Relaxed point defects in MoIr (Pmma)

Each is one defect in a periodic cell, named by the atoms that it adds and removes. Nearby atoms may have rearranged, and its site needn't be the most stable one. Unless it was free, the lattice is the bulk crystal's, which may come from another functional.

Ti in place of one Mo atom (Ir24Mo23Ti), relaxed in r2SCAN:
48
Lattice="0 8.2791 -4.8191 0 8.2791 4.8191 8.8599 0 4.8191" pbc="T T T"
Ti 1.107 8.279 -3.887
Ir 1.107 4.142 -1.564
Ir 1.107 12.416 -1.564
Ir 1.107 6.891 -1.549
Ir 1.107 9.667 -1.549
Mo 3.316 5.513 -0.824
Mo 3.318 8.279 -0.833
Mo 3.316 11.045 -0.824
Mo 1.107 2.811 0.818
Mo 1.107 5.511 0.833
Mo 5.546 5.52 0.823
Mo 1.107 8.279 0.827
Mo 5.535 8.279 0.817
Mo 1.107 11.047 0.833
Mo 5.546 11.038 0.823
Mo 1.107 13.747 0.818
Ir 3.32 1.385 1.547
Ir 7.755 6.894 1.547
Ir 7.755 9.664 1.547
Ir 3.32 15.173 1.547
Ir 3.33 4.143 1.561
Ir 3.32 6.901 1.557
Ir 3.32 9.657 1.557
Ir 3.33 12.415 1.561
Ir 5.537 1.379 3.25
Ir 5.538 6.9 3.25
Ir 5.538 9.658 3.25
Ir 5.537 15.179 3.25
Ir 5.537 4.14 3.26
Ir 1.107 6.908 3.276
Ir 1.107 9.65 3.276
Ir 5.537 12.419 3.26
Mo 7.753 2.756 3.992
Mo 3.322 5.523 3.992
Mo 7.759 5.513 3.995
Mo 3.368 8.279 3.987
Mo 7.756 8.279 3.986
Mo 3.322 11.035 3.992
Mo 7.759 11.045 3.995
Mo 7.753 13.802 3.992
Mo 5.529 5.52 5.642
Mo 5.54 8.279 5.636
Mo 5.529 11.038 5.642
Ir 7.745 4.143 6.38
Ir 7.755 6.901 6.376
Ir 7.755 9.657 6.376
Ir 7.745 12.415 6.38
Mo 7.707 8.279 8.806

Ti in place of one Ir atom (Ir23Mo24Ti), relaxed in r2SCAN:
48
Lattice="0 8.2791 -4.8191 0 8.2791 4.8191 8.8599 0 4.8191" pbc="T T T"
Mo 1.107 8.206 -4.062
Ti 1.107 9.659 -1.706
Ir 1.107 4.131 -1.578
Ir 1.107 6.931 -1.567
Ir 1.107 12.387 -1.567
Mo 3.306 5.53 -0.819
Mo 3.401 8.262 -0.801
Mo 3.401 11.056 -0.801
Mo 1.107 2.833 0.757
Mo 1.107 5.534 0.823
Mo 5.537 5.519 0.825
Mo 1.107 8.285 0.84
Mo 5.538 8.275 0.835
Mo 1.107 11.033 0.84
Mo 5.538 11.043 0.835
Mo 1.107 13.784 0.823
Ir 3.293 1.38 1.604
Ir 3.313 4.13 1.566
Ir 3.33 6.9 1.57
Ir 7.762 6.908 1.566
Ir 3.327 9.659 1.564
Ir 7.782 9.659 1.604
Ir 3.33 12.417 1.57
Ir 3.313 15.187 1.566
Ir 5.539 1.38 3.248
Ir 1.107 6.908 3.241
Ir 1.107 9.659 3.248
Ir 5.535 9.659 3.248
Ir 5.546 4.143 3.259
Ir 5.529 6.896 3.259
Ir 5.529 12.422 3.259
Ir 5.546 15.175 3.259
Mo 7.745 2.752 3.998
Mo 3.306 5.509 4
Mo 7.768 5.53 4
Mo 3.33 8.287 3.998
Mo 7.674 8.262 4.018
Mo 3.33 11.031 3.998
Mo 7.674 11.056 4.018
Mo 7.768 13.788 4
Mo 5.537 5.519 5.644
Mo 5.537 8.275 5.654
Mo 5.537 11.043 5.654
Ir 7.762 4.13 6.385
Ir 7.745 6.9 6.389
Ir 7.748 9.659 6.383
Ir 7.745 12.417 6.389
Mo 7.745 8.287 8.817
